Relaxed surfaces of Nd2Ni12P7 (P-6)

Miller indices refer to the conventional cell with roughly a = 9.1 Å, c = 3.8 Å. A slab's termination, or an adsorbate's site, needn't be the most stable one. Unless it was free, the lattice is the bulk crystal's, which may come from another functional.

A (10-10) slab (2 Nd, 12 Ni and 7 P atoms), relaxed in RPBE with the first 8 atoms held:
21
Lattice="3.7853 0 0 0 9.1749 0 0 0 22.2421" pbc="T T F"
Ni 0 1.934 9.667
Ni 0 7.367 9.887
Ni 1.893 0.12 10.362
P 1.893 2.306 11.045
Nd 0 4.587 11.345
Ni 1.893 6.998 11.715
P 0 8.3 11.908
Ni 0 1.428 12.12
P 0 3.135 7.789
Ni 1.893 1.266 8.05
Ni 1.893 7.907 8.262
Ni 0 5.276 8.439
P 0 9.158 8.351
Ni 1.893 3.656 8.993
P 1.893 5.992 9.441
Ni 1.893 3.005 13.293
Ni 0 6.738 13.455
P 1.893 5.494 13.637
Nd 1.893 9.142 14.007
Ni 0 4.41 14.242
P 0 2.186 14.279

A (10-10) slab (2 Nd, 12 Ni and 7 P atoms), relaxed in RPBE with the first 11 atoms held:
21
Lattice="3.7853 0 0 0 9.1749 0 0 0 22.2421" pbc="T T F"
P 0 3.135 6.539
Ni 1.893 1.266 6.8
Ni 1.893 7.907 7.012
P 0 9.158 7.101
Ni 0 5.276 7.189
Ni 1.893 3.656 7.743
P 1.893 5.992 8.191
Ni 0 1.934 8.417
Ni 0 7.367 8.637
Ni 1.893 0.12 9.112
P 1.893 2.306 9.795
Nd 0 4.537 10.089
Ni 1.893 6.978 10.378
P 0 8.381 10.598
Ni 0 1.448 10.881
Ni 1.893 3.029 12.053
Ni 0 6.778 12.12
P 1.893 5.537 12.341
Nd 1.893 9.157 12.729
P 0 2.218 13.036
Ni 0 4.457 12.971

A (10-10) slab (2 Nd, 12 Ni and 7 P atoms), relaxed in RPBE with the first 10 atoms held:
21
Lattice="3.7853 0 0 0 9.1749 0 0 0 22.2421" pbc="T T F"
P 0 2.186 6.713
Ni 0 4.41 6.75
Nd 1.893 9.142 6.985
P 1.893 5.494 7.355
Ni 0 6.738 7.537
Ni 1.893 3.005 7.7
Ni 0 1.428 8.872
P 0 8.3 9.084
Ni 1.893 6.998 9.277
Nd 0 4.587 9.647
P 1.893 2.332 10.001
Ni 1.893 0.129 10.272
Ni 0 7.486 11.143
Ni 0 1.882 11.325
P 1.893 6.048 11.53
Ni 1.893 3.691 11.997
Ni 0 5.332 12.515
P 0 0.025 12.723
Ni 1.893 7.994 12.674
Ni 1.893 1.288 12.895
P 0 3.178 13.159

A (10-10) slab with C added as an adsorbate (1 C, 4 Nd, 24 Ni and 14 P atoms), relaxed in RPBE with the first 20 atoms held:
43
Lattice="7.5707 0 0 0 9.1749 0 0 0 22.2421" pbc="T T F"
P 0 2.186 6.713
P 3.785 2.186 6.713
Ni 0 4.41 6.75
Ni 3.785 4.41 6.75
Nd 1.893 9.142 6.985
Nd 5.678 9.142 6.985
P 1.893 5.494 7.355
P 5.678 5.494 7.355
Ni 0 6.738 7.537
Ni 3.785 6.738 7.537
Ni 1.893 3.005 7.7
Ni 5.678 3.005 7.7
Ni 0 1.428 8.872
Ni 3.785 1.428 8.872
P 0 8.3 9.084
P 3.785 8.3 9.084
Ni 1.893 6.998 9.277
Ni 5.678 6.998 9.277
Nd 0 4.587 9.647
Nd 3.785 4.587 9.647
P 1.904 2.325 9.995
P 5.667 2.325 9.995
Ni 1.887 0.127 10.289
Ni 5.684 0.127 10.289
Ni 0 7.47 11.114
Ni 3.785 7.482 11.148
Ni 3.785 1.822 11.347
Ni 0 1.974 11.391
P 1.92 6.066 11.505
P 5.651 6.066 11.505
Ni 1.863 3.714 12.004
Ni 5.707 3.714 12.004
Ni 3.785 5.314 12.516
Ni 0 5.397 12.474
P 0 0.002 12.63
C 0 3.545 12.657
Ni 1.878 7.979 12.677
Ni 5.693 7.979 12.677
P 3.785 9.157 12.756
Ni 1.912 1.288 12.984
Ni 5.658 1.288 12.984
P 3.785 3.165 13.135
P 0 2.258 13.892

A (10-10) slab with C added as an adsorbate (1 C, 4 Nd, 24 Ni and 14 P atoms), relaxed in RPBE with the first 22 atoms held:
43
Lattice="7.5707 0 0 0 9.1749 0 0 0 22.2421" pbc="T T F"
P 0 3.135 6.539
P 3.785 3.135 6.539
Ni 1.893 1.266 6.8
Ni 5.678 1.266 6.8
Ni 1.893 7.907 7.012
Ni 5.678 7.907 7.012
P 0 9.158 7.101
P 3.785 9.158 7.101
Ni 0 5.276 7.189
Ni 3.785 5.276 7.189
Ni 1.893 3.656 7.743
Ni 5.678 3.656 7.743
P 1.893 5.992 8.191
P 5.678 5.992 8.191
Ni 0 1.934 8.417
Ni 3.785 1.934 8.417
Ni 0 7.367 8.637
Ni 3.785 7.367 8.637
Ni 1.893 0.12 9.112
Ni 5.678 0.12 9.112
P 1.893 2.306 9.795
P 5.678 2.306 9.795
Nd 3.807 4.537 10.102
Nd 7.543 4.537 10.097
Ni 1.87 6.975 10.389
Ni 5.67 6.99 10.395
P 3.768 8.37 10.613
P 7.555 8.365 10.612
Ni 3.798 1.441 10.881
Ni 7.57 1.452 10.911
Ni 1.846 3.033 11.992
Ni 5.697 2.932 12.106
Ni 7.562 6.74 12.148
Ni 3.74 6.785 12.146
P 1.874 5.5 12.322
P 5.647 5.613 12.426
C 0.113 2.388 12.595
Nd 1.861 0.032 12.703
Nd 5.657 9.16 12.738
Ni 3.768 4.441 12.95
P 3.715 2.221 13.041
Ni 7.537 4.418 13.054
P 6.837 2.447 14.128

A (10-10) slab (4 Nd, 24 Ni and 14 P atoms), relaxed in RPBE with the first 20 atoms held:
42
Lattice="7.5707 0 0 0 9.1749 0 0 0 22.2421" pbc="T T F"
P 0 2.186 6.713
P 3.785 2.186 6.713
Ni 0 4.41 6.75
Ni 3.785 4.41 6.75
Nd 1.893 9.142 6.985
Nd 5.678 9.142 6.985
P 1.893 5.494 7.355
P 5.678 5.494 7.355
Ni 0 6.738 7.537
Ni 3.785 6.738 7.537
Ni 1.893 3.005 7.7
Ni 5.678 3.005 7.7
Ni 0 1.428 8.872
Ni 3.785 1.428 8.872
P 0 8.3 9.084
P 3.785 8.3 9.084
Ni 1.893 6.998 9.277
Ni 5.678 6.998 9.277
Nd 0 4.587 9.647
Nd 3.785 4.587 9.647
P 1.893 2.331 10.003
P 5.678 2.331 10.003
Ni 1.892 0.128 10.269
Ni 5.678 0.128 10.269
Ni 0 7.483 11.142
Ni 3.785 7.483 11.141
Ni 0 1.884 11.326
Ni 3.785 1.884 11.327
P 1.893 6.044 11.532
P 5.678 6.044 11.532
Ni 1.894 3.689 11.999
Ni 5.677 3.689 11.999
Ni 0 5.329 12.51
Ni 3.785 5.33 12.511
P 0 0.022 12.723
P 3.785 0.022 12.724
Ni 1.893 7.99 12.673
Ni 5.678 7.99 12.673
Ni 1.892 1.283 12.889
Ni 5.679 1.283 12.889
P 0 3.179 13.158
P 3.785 3.18 13.159

A (10-10) slab with O added as an adsorbate (4 Nd, 24 Ni, 1 O and 14 P atoms), relaxed in RPBE with the first 22 atoms held:
43
Lattice="7.5707 0 0 0 9.1749 0 0 0 22.2421" pbc="T T F"
P 0 3.135 6.539
P 3.785 3.135 6.539
Ni 1.893 1.266 6.8
Ni 5.678 1.266 6.8
Ni 1.893 7.907 7.012
Ni 5.678 7.907 7.012
P 0 9.158 7.101
P 3.785 9.158 7.101
Ni 0 5.276 7.189
Ni 3.785 5.276 7.189
Ni 1.893 3.656 7.743
Ni 5.678 3.656 7.743
P 1.893 5.992 8.191
P 5.678 5.992 8.191
Ni 0 1.934 8.417
Ni 3.785 1.934 8.417
Ni 0 7.367 8.637
Ni 3.785 7.367 8.637
Ni 1.893 0.12 9.112
Ni 5.678 0.12 9.112
P 1.893 2.306 9.795
P 5.678 2.306 9.795
Nd 3.785 4.545 10.069
Nd 0 4.556 10.106
Ni 1.881 7.004 10.412
Ni 5.69 7.004 10.412
P 0 8.378 10.575
P 3.785 8.394 10.633
Ni 0 1.407 10.876
Ni 3.785 1.447 10.881
Ni 1.908 3.036 12.036
Ni 5.663 3.036 12.036
Ni 3.785 6.771 12.125
Ni 0 6.823 12.221
P 1.901 5.495 12.292
P 5.67 5.495 12.292
P 3.785 2.208 13.036
P 0 2.271 12.973
Ni 3.785 4.441 12.969
Ni 0 4.458 12.954
Nd 1.8 9.095 12.952
Nd 5.771 9.095 12.952
O 0 8.123 13.804

A (10-10) slab with O added as an adsorbate (4 Nd, 24 Ni, 1 O and 14 P atoms), relaxed in RPBE with the first 22 atoms held:
43
Lattice="7.5707 0 0 0 9.1749 0 0 0 22.2421" pbc="T T F"
P 0 3.135 6.539
P 3.785 3.135 6.539
Ni 1.893 1.266 6.8
Ni 5.678 1.266 6.8
Ni 1.893 7.907 7.012
Ni 5.678 7.907 7.012
P 0 9.158 7.101
P 3.785 9.158 7.101
Ni 0 5.276 7.189
Ni 3.785 5.276 7.189
Ni 1.893 3.656 7.743
Ni 5.678 3.656 7.743
P 1.893 5.992 8.191
P 5.678 5.992 8.191
Ni 0 1.934 8.417
Ni 3.785 1.934 8.417
Ni 0 7.367 8.637
Ni 3.785 7.367 8.637
Ni 1.893 0.12 9.112
Ni 5.678 0.12 9.112
P 1.893 2.306 9.795
P 5.678 2.306 9.795
Nd 0 4.539 10.076
Nd 3.785 4.534 10.084
Ni 1.894 6.982 10.378
Ni 5.677 6.982 10.378
P 0 8.381 10.607
P 3.785 8.369 10.615
Ni 3.785 1.425 10.875
Ni 0 1.454 10.885
Ni 1.894 3.014 12.055
Ni 5.677 3.014 12.055
Ni 0 6.746 12.098
Ni 3.785 6.762 12.129
P 1.898 5.526 12.345
P 5.672 5.527 12.345
Nd 1.863 9.138 12.789
Nd 5.708 9.138 12.789
P 3.785 2.182 13.038
P 0 2.293 12.964
Ni 3.785 4.428 12.967
Ni 0 4.471 13.02
O 0 1.018 14.031
